Relaxed structures from a DFT study of these cases:
- cleavage on the (10-10) plane of TaN (P-6m2); WC-type structure
- the (10-10) surface of TaN (P-6m2); WC-type structure, cut between atomic planes 1.70 Å apart, with N outermost on one side and Ta on the other

They can include metastable forms, forms that only their symmetry keeps from distorting, and reference structures, such as a clean host or a free molecule. Many lattices were held, and may come from another functional. Learned potentials proposed many of the starting structures, and made any amorphous part.

A slab (7 N and 7 Ta atoms), relaxed in r2SCAN with the first 4 atoms held:
14
Lattice="2.8846 0 0 0 2.9358 0 0 0 28.6" pbc="T T F"
N 1.442 0 12.183
Ta 0 0 13.878
N 1.442 1.468 14.725
Ta 0 1.468 16.42
Ta 0 1.468 6.243
N 1.442 0 7.113
Ta 0 0 8.781
N 1.442 1.468 9.635
Ta 0 1.468 11.334
N 1.442 0 17.264
Ta 0 0 18.971
N 1.442 1.468 19.807
Ta 0 1.468 21.57
N 1.442 0 22.166

A slab (7 N and 7 Ta atoms), relaxed in r2SCAN with the first 4 atoms held:
14
Lattice="2.8846 0 0 0 2.9358 0 0 0 28.6" pbc="T T F"
N 1.444 2.935 12.183
Ta 0.002 2.935 13.878
N 1.444 1.467 14.725
Ta 0.002 1.467 16.42
N 2.884 2.935 5.963
Ta 1.441 1.467 6.425
Ta 0.001 2.935 8.777
N 1.443 1.467 9.653
Ta 0.001 1.467 11.332
N 1.445 2.935 17.263
Ta 0.003 2.935 18.969
N 1.446 1.467 19.806
Ta 0.003 1.467 21.566
N 1.446 2.935 22.164

A slab (14 N and 14 Ta atoms), relaxed in r2SCAN with the first 8 atoms held:
28
Lattice="2.8846 0 0 0 5.8717 0 0 0 28.6" pbc="T T F"
N 1.444 2.935 12.183
N 1.444 5.871 12.183
Ta 0.002 2.935 13.878
Ta 0.002 5.871 13.878
N 1.444 1.467 14.725
N 1.444 4.403 14.725
Ta 0.002 1.467 16.42
Ta 0.002 4.403 16.42
N 0.002 2.935 5.952
N 0.002 5.871 5.952
Ta 1.444 1.467 6.43
Ta 1.444 4.403 6.43
Ta 0.002 2.935 8.778
Ta 0.002 5.871 8.778
N 1.444 1.467 9.651
N 1.444 4.403 9.651
Ta 0.002 1.467 11.333
Ta 0.002 4.403 11.333
N 1.444 2.935 17.265
N 1.444 5.871 17.265
Ta 0.002 2.935 18.97
Ta 0.002 5.871 18.97
N 1.444 1.467 19.809
N 1.444 4.403 19.809
Ta 0.002 1.467 21.568
Ta 0.002 4.403 21.568
N 1.444 2.935 22.168
N 1.444 5.871 22.168

A slab (14 N and 14 Ta atoms), relaxed in r2SCAN with the first 8 atoms held:
28
Lattice="2.8846 0 0 0 5.8717 0 0 0 28.6" pbc="T T F"
N 1.442 2.934 12.183
N 1.442 5.87 12.183
Ta 0 2.934 13.878
Ta 0 5.87 13.878
N 1.442 1.466 14.725
N 1.442 4.402 14.725
Ta 0 1.466 16.42
Ta 0 4.402 16.42
N 1.442 2.934 5.56
Ta 0 1.545 6.245
Ta 0 4.323 6.245
N 1.442 5.87 6.168
Ta 1.442 5.87 8.513
Ta 0 2.934 8.817
N 1.442 1.624 9.739
N 1.442 4.244 9.739
Ta 0 1.464 11.314
Ta 0 4.405 11.314
N 1.442 2.934 17.266
N 1.442 5.87 17.266
Ta 0 2.934 18.972
Ta 0 5.87 18.972
N 1.442 1.466 19.812
N 1.442 4.402 19.812
Ta 0 1.466 21.57
Ta 0 4.402 21.57
N 1.442 2.934 22.17
N 1.442 5.87 22.17
